Relaxed surfaces of Sc13Ge16 (Cmcm)

Miller indices refer to the conventional cell with roughly a = 4.0 Å, b = 145.8 Å, c = 3.8 Å. A slab's termination, or an adsorbate's site, needn't be the most stable one. Unless it was free, the lattice is the bulk crystal's, which may come from another functional.

A (111) slab (128 Ge and 104 Sc atoms), relaxed in r2SCAN with the first 86 atoms held:
232
Lattice="5.4863 0 0 -1.4421 72.7939 0 0 0 25.7267" pbc="T T F"
Ge 2.375 10.841 10.803
Sc 5.118 11.497 10.815
Sc 2.375 15.894 10.898
Ge 5.118 16.549 10.91
Ge 2.375 23.362 11.039
Sc -0.368 23.839 11.048
Sc 2.375 26.124 11.091
Ge -0.368 26.601 11.099
Ge 2.375 33.414 11.228
Sc -0.368 34.07 11.24
Sc 2.375 38.466 11.323
Ge -0.368 39.122 11.335
Ge 2.375 45.935 11.463
Sc -0.368 46.412 11.472
Sc 2.375 48.697 11.515
Ge -0.368 49.174 11.524
Ge 2.375 55.987 11.653
Sc -0.368 56.642 11.665
Sc 2.375 61.039 11.748
Ge -0.368 61.695 11.76
Ge 2.375 68.507 11.888
Sc -0.368 68.985 11.897
Sc 2.375 71.27 11.94
Ge -0.368 71.747 11.949
Ge 3.817 5.821 12.078
Sc 1.074 6.283 12.087
Sc 3.817 8.581 12.13
Ge 1.074 9.063 12.139
Ge 1.074 13.622 12.225
Ge 3.817 13.718 12.227
Ge 3.817 18.277 12.313
Sc 1.074 18.758 12.322
Sc 3.817 21.055 12.365
Ge 1.074 21.517 12.374
Ge 3.817 28.395 12.503
Sc 1.074 28.856 12.512
Sc 3.817 31.154 12.555
Ge 1.074 31.635 12.564
Ge 1.074 36.195 12.65
Ge 3.817 36.29 12.652
Ge 3.817 40.849 12.738
Sc 1.074 41.33 12.747
Sc 3.817 43.628 12.79
Ge 1.074 44.09 12.799
Ge 3.817 50.967 12.928
Sc 1.074 51.429 12.937
Sc 3.817 53.727 12.98
Ge 1.074 54.208 12.989
Ge 1.074 58.767 13.075
Ge 3.817 58.863 13.077
Ge 3.817 63.422 13.162
Sc 1.074 63.903 13.172
Sc 3.817 66.201 13.215
Ge 1.074 66.663 13.223
Ge 5.259 0.738 13.353
Sc 2.516 1.214 13.362
Sc 5.259 3.499 13.405
Ge 2.516 3.977 13.414
Ge 5.259 10.79 13.542
Sc 2.516 11.446 13.554
Sc -0.227 15.842 13.637
Ge 2.516 16.497 13.649
Ge -0.227 23.31 13.778
Sc 2.516 23.788 13.787
Sc -0.227 26.072 13.83
Ge 2.516 26.55 13.839
Ge -0.227 33.363 13.967
Sc 2.516 34.018 13.979
Sc -0.227 38.415 14.062
Ge 2.516 39.07 14.074
Ge -0.227 45.883 14.202
Sc 2.516 46.361 14.211
Sc -0.227 48.645 14.254
Ge 2.516 49.123 14.263
Ge -0.227 55.936 14.392
Sc 2.516 56.591 14.404
Sc -0.227 60.988 14.487
Ge 2.516 61.643 14.499
Ge -0.227 68.456 14.627
Sc 2.516 68.934 14.636
Sc -0.227 71.219 14.679
Ge 2.516 71.695 14.688
Ge 1.215 5.77 14.817
Sc 3.958 6.232 14.826
Sc 1.215 8.53 14.869
Ge 3.958 9.011 14.878
Ge 3.679 50.949 7.404
Ge 0.938 54.329 7.419
Sc 0.868 51.58 7.602
Sc 3.594 53.746 7.621
Ge 3.676 63.492 7.587
Ge 0.926 66.871 7.703
Ge 5.069 0.745 7.815
Sc 0.847 64.066 7.814
Ge 2.324 4.19 7.877
Ge 0.521 58.565 7.885
Ge 3.268 59.246 7.896
Sc 3.604 66.226 7.872
Sc 2.252 1.4 8.032
Ge 5.037 10.831 7.954
Sc 4.994 3.527 8.077
Ge 2.295 16.67 8.064
Ge -0.413 23.309 8.226
Sc 2.301 11.528 8.252
Sc 5.045 15.96 8.336
Ge 2.33 26.76 8.291
Sc 2.257 23.968 8.429
Ge -0.448 33.399 8.378
Sc -0.486 26.094 8.469
Ge 2.294 39.236 8.487
Ge 2.201 49.246 8.546
Ge -0.473 56.06 8.566
Sc 2.302 34.1 8.677
Ge -0.4 45.885 8.658
Ge 2.268 61.721 8.672
Sc -0.441 38.531 8.76
Sc 2.291 46.469 8.828
Sc -0.557 48.71 8.827
Sc 2.269 56.647 8.938
Ge -0.552 68.532 8.923
Sc -0.477 61.128 9.025
Ge 2.172 71.836 8.976
Ge 0.884 5.853 9.116
Ge 3.637 9.144 9.191
Sc 2.185 69.01 9.191
Sc -0.571 71.348 9.233
Sc 3.621 6.314 9.38
Sc 0.874 8.681 9.417
Ge 0.894 18.308 9.363
Ge 3.632 21.604 9.41
Ge 3.731 13.675 9.485
Ge 0.986 13.767 9.49
Ge 0.889 28.419 9.538
Sc 3.616 18.764 9.607
Ge 3.637 31.714 9.615
Sc 0.883 21.13 9.653
Sc 3.626 28.884 9.799
Sc 0.873 31.251 9.842
Ge 0.897 40.875 9.788
Ge 3.646 44.155 9.829
Ge 3.731 36.247 9.911
Ge 0.988 36.34 9.914
Sc 3.618 41.331 10.031
Sc 0.894 43.702 10.079
Ge 0.955 51.014 10.243
Sc 3.67 51.491 10.202
Sc 0.932 53.802 10.212
Ge 3.697 54.275 10.293
Ge 3.722 58.74 10.364
Ge 0.98 58.988 10.368
Sc 3.673 63.922 10.4
Ge 0.953 63.451 10.466
Sc 0.924 66.235 10.48
Ge 3.693 66.707 10.533
Sc 5.101 1.283 10.62
Ge 2.377 0.774 10.658
Sc 2.356 3.54 10.662
Ge 5.12 4.05 10.721
Ge 3.913 13.492 14.934
Ge 1.168 13.741 14.939
Ge 1.192 18.203 15.009
Sc 3.958 18.673 15.092
Sc 1.218 20.986 15.1
Ge 3.936 21.46 15.063
Ge 1.193 28.351 15.192
Sc 3.962 28.822 15.247
Sc 1.215 31.134 15.326
Ge 3.936 31.606 15.261
Ge 3.91 36.07 15.359
Ge 1.169 36.319 15.364
Ge 1.194 40.782 15.434
Sc 3.959 41.255 15.515
Sc 1.221 43.566 15.525
Ge 3.936 44.043 15.484
Sc 3.997 51.356 15.648
Sc 1.272 53.726 15.695
Ge 3.902 58.717 15.813
Ge 1.16 58.81 15.815
Ge 1.245 50.902 15.898
Ge 3.994 54.183 15.938
Sc 4.017 63.804 15.886
Sc 1.265 66.173 15.928
Sc 5.46 1.132 16.075
Sc 2.71 3.465 16.116
Ge 1.253 63.341 16.111
Ge 4.002 66.632 16.191
Ge 2.716 0.645 16.332
Sc -0.115 11.345 16.277
Ge -0.042 3.943 16.389
Sc 2.622 15.829 16.362
Sc -0.055 23.71 16.493
Sc 2.689 26.048 16.537
Ge 2.625 10.742 16.622
Ge -0.123 16.407 16.738
Ge 2.685 23.223 16.745
Sc -0.12 33.93 16.703
Ge -0.057 26.526 16.807
Sc 2.622 38.411 16.788
Sc -0.038 46.348 16.9
Sc 2.6 48.588 16.899
Sc -0.154 56.527 16.967
Ge 2.621 33.335 17.053
Ge -0.196 49.173 17.068
Sc 2.588 60.956 17.05
Ge -0.122 38.997 17.162
Ge 2.689 45.811 17.182
Ge 2.596 55.821 17.24
Ge -0.147 61.656 17.348
Sc -0.107 68.957 17.256
Sc 2.637 71.082 17.3
Ge 1.625 13.226 17.405
Ge 4.363 13.904 17.419
Ge 2.563 68.291 17.436
Sc 1.291 6.245 17.462
Sc 4.047 8.405 17.513
Ge -0.18 71.74 17.5
Ge 3.97 5.601 17.615
Ge 1.218 8.978 17.707
Sc 1.295 18.719 17.682
Sc 4.018 20.879 17.705
Ge 1.622 35.811 17.831
Ge 4.368 36.492 17.843
Ge 3.953 18.136 17.886
Ge 1.21 21.517 17.899
Sc 1.276 28.832 17.855
Sc 4.039 30.991 17.913
Ge 3.954 28.187 18.024
Ge 1.211 31.566 18.139
Sc 1.296 41.311 18.106
Sc 4.023 43.477 18.124
Ge 3.953 40.729 18.307
Ge 1.211 44.108 18.322

A (111) slab (128 Ge and 104 Sc atoms), relaxed in r2SCAN with the first 86 atoms held:
232
Lattice="5.4863 0 0 -1.4421 72.7939 0 0 0 25.7734" pbc="T T F"
Ge 2.375 55.987 10.944
Sc -0.368 56.642 10.956
Sc 2.375 61.039 11.039
Ge -0.368 61.695 11.051
Ge 2.375 68.507 11.179
Sc -0.368 68.985 11.188
Sc 2.375 71.27 11.231
Ge -0.368 71.747 11.24
Ge 3.817 5.821 11.369
Sc 1.074 6.283 11.378
Sc 3.817 8.581 11.421
Ge 1.074 9.063 11.43
Ge 1.074 13.622 11.516
Ge 3.817 13.718 11.518
Ge 3.817 18.277 11.604
Sc 1.074 18.758 11.613
Sc 3.817 21.055 11.656
Ge 1.074 21.517 11.665
Ge 3.817 28.395 11.794
Sc 1.074 28.856 11.803
Sc 3.817 31.154 11.846
Ge 1.074 31.635 11.855
Ge 1.074 36.195 11.941
Ge 3.817 36.29 11.943
Ge 3.817 40.849 12.029
Sc 1.074 41.33 12.038
Sc 3.817 43.628 12.081
Ge 1.074 44.09 12.09
Ge 3.817 50.967 12.219
Sc 1.074 51.429 12.228
Sc 3.817 53.727 12.271
Ge 1.074 54.208 12.28
Ge 1.074 58.767 12.366
Ge 3.817 58.863 12.368
Ge 3.817 63.422 12.454
Sc 1.074 63.903 12.463
Sc 3.817 66.201 12.506
Ge 1.074 66.663 12.515
Ge 5.259 0.738 12.644
Sc 2.516 1.214 12.653
Sc 5.259 3.499 12.696
Ge 2.516 3.977 12.705
Ge 5.259 10.79 12.833
Sc 2.516 11.446 12.845
Sc -0.227 15.842 12.928
Ge 2.516 16.497 12.94
Ge -0.227 23.31 13.069
Sc 2.516 23.788 13.078
Sc -0.227 26.072 13.121
Ge 2.516 26.55 13.13
Ge -0.227 33.363 13.258
Sc 2.516 34.018 13.27
Sc -0.227 38.415 13.353
Ge 2.516 39.07 13.365
Ge -0.227 45.883 13.493
Sc 2.516 46.361 13.502
Sc -0.227 48.645 13.545
Ge 2.516 49.123 13.554
Ge -0.227 55.936 13.683
Sc 2.516 56.591 13.695
Sc -0.227 60.988 13.778
Ge 2.516 61.643 13.79
Ge -0.227 68.456 13.918
Sc 2.516 68.934 13.927
Sc -0.227 71.219 13.97
Ge 2.516 71.695 13.979
Ge 1.215 5.77 14.108
Sc 3.958 6.232 14.117
Sc 1.215 8.53 14.16
Ge 3.958 9.011 14.17
Ge 3.958 13.57 14.255
Ge 1.215 13.666 14.257
Ge 1.215 18.225 14.343
Sc 3.958 18.706 14.352
Sc 1.215 21.004 14.395
Ge 3.958 21.466 14.404
Ge 1.215 28.343 14.533
Sc 3.958 28.805 14.542
Sc 1.215 31.103 14.585
Ge 3.958 31.584 14.594
Ge 3.958 36.143 14.68
Ge 1.215 36.238 14.682
Ge 1.215 40.798 14.768
Sc 3.958 41.279 14.777
Sc 1.215 43.577 14.82
Ge 3.958 44.039 14.829
Ge 2.329 16.695 7.39
Ge -0.408 23.315 7.529
Ge 2.333 26.762 7.593
Sc 5.063 15.934 7.68
Ge -0.441 33.467 7.731
Sc 2.264 23.973 7.751
Sc -0.482 26.098 7.792
Ge 2.3 39.174 7.839
Sc 2.309 34.119 8.02
Ge -0.412 45.882 7.954
Ge 2.331 49.329 8.018
Sc -0.436 38.512 8.103
Ge -0.446 55.972 8.094
Sc 2.259 46.539 8.176
Sc -0.485 48.664 8.216
Ge 2.297 61.814 8.203
Sc 2.304 56.673 8.392
Ge -0.414 68.449 8.366
Ge 2.329 71.898 8.431
Sc -0.439 61.104 8.475
Ge 1.057 5.757 8.566
Ge 3.779 9.136 8.617
Ge 0.911 18.325 8.647
Sc 2.255 69.107 8.572
Sc -0.489 71.232 8.607
Sc 3.734 6.391 8.742
Ge 3.639 21.605 8.703
Sc 0.952 8.556 8.774
Ge 0.891 28.427 8.832
Ge 3.691 13.572 8.927
Ge 0.943 13.751 8.93
Sc 3.645 18.757 8.898
Sc 0.895 21.14 8.945
Ge 3.645 31.719 8.908
Sc 3.629 28.888 9.096
Sc 0.881 31.255 9.144
Ge 0.901 40.877 9.08
Ge 3.633 44.171 9.129
Ge 3.728 36.247 9.238
Ge 0.985 36.339 9.239
Sc 3.623 41.332 9.334
Ge 0.888 50.993 9.259
Ge 3.638 54.288 9.331
Sc 0.884 43.7 9.375
Sc 3.625 51.457 9.519
Ge 0.896 63.452 9.504
Ge 3.633 66.744 9.548
Sc 0.874 53.823 9.559
Ge 3.734 58.82 9.626
Ge 0.991 58.913 9.628
Ge 2.317 0.757 9.661
Ge 5.074 4.054 9.734
Sc 3.618 63.907 9.747
Ge 2.364 10.871 9.788
Sc 0.884 66.275 9.795
Sc 5.059 1.234 9.939
Sc 2.322 3.566 9.986
Sc 5.094 11.427 10.131
Sc 2.397 15.913 10.215
Ge -0.312 16.595 10.251
Sc -0.382 23.856 10.337
Ge 2.382 23.342 10.374
Sc 2.362 26.113 10.377
Ge -0.362 26.624 10.436
Ge 2.41 33.364 10.569
Sc -0.369 34.034 10.613
Sc 2.374 38.499 10.697
Ge -0.334 39.171 10.678
Ge 2.381 45.911 10.799
Sc -0.383 46.424 10.76
Sc 2.36 48.683 10.803
Ge -0.363 49.194 10.861
Ge 1.191 50.923 14.908
Sc 3.959 51.397 14.963
Sc 1.213 53.708 15.042
Ge 3.933 54.179 14.975
Ge 3.907 58.642 15.072
Ge 1.165 58.887 15.076
Ge 1.192 63.351 15.148
Sc 3.958 63.819 15.232
Sc 1.22 66.133 15.24
Ge 3.938 66.607 15.204
Ge 2.652 0.671 15.338
Sc 5.413 1.179 15.396
Sc 2.673 3.435 15.437
Ge 5.394 3.948 15.398
Ge 2.601 10.695 15.523
Sc -0.107 11.375 15.557
Sc 2.681 15.86 15.642
Sc -0.044 23.715 15.789
Sc 2.699 26.044 15.832
Ge -0.076 16.416 15.985
Ge 2.693 23.228 16.041
Sc -0.111 33.924 15.996
Ge -0.05 26.521 16.107
Sc 2.632 38.408 16.08
Sc -0.048 46.292 16.212
Ge 2.628 33.31 16.344
Sc 2.691 48.626 16.254
Sc -0.125 56.502 16.417
Ge -0.115 39.008 16.452
Ge 2.691 45.805 16.468
Ge -0.056 49.104 16.523
Sc 2.62 60.976 16.502
Sc -0.039 68.858 16.631
Sc 2.715 71.194 16.678
Sc 1.395 6.15 16.828
Ge 1.345 13.537 16.844
Ge 4.086 13.717 16.846
Ge 2.615 55.906 16.768
Sc 4.13 8.534 16.877
Ge -0.125 61.561 16.874
Ge 2.697 68.369 16.882
Sc 1.335 18.729 17
Sc 4.035 20.893 17.032
Ge -0.028 71.672 16.954
Ge 4.137 5.688 17.072
Ge 1.378 8.966 17.126
Ge 3.994 18.149 17.157
Ge 1.226 21.527 17.209
Sc 1.287 28.819 17.18
Sc 4.052 30.977 17.23
Ge 1.647 35.791 17.156
Ge 4.389 36.498 17.17
Ge 3.964 28.174 17.334
Ge 1.222 31.547 17.425
Sc 1.308 41.307 17.424
Sc 4.028 43.467 17.456
Ge 1.619 58.378 17.543
Ge 3.965 40.731 17.598
Ge 1.22 44.106 17.632
Sc 1.275 51.408 17.571
Sc 4.035 53.567 17.629
Ge -1.123 59.059 17.556
Ge 3.953 50.764 17.741
Sc 1.296 63.866 17.822
Sc 4.026 66.026 17.846
Ge 1.205 54.14 17.856
Sc 2.776 1.197 17.985
Sc 0.029 3.323 18.021
Ge 3.952 63.285 18.028
Ge 1.218 66.664 18.039
Sc 2.713 11.356 18.094
Ge 5.445 0.534 18.179
Ge 2.699 3.98 18.245
Ge -0.039 10.597 18.383
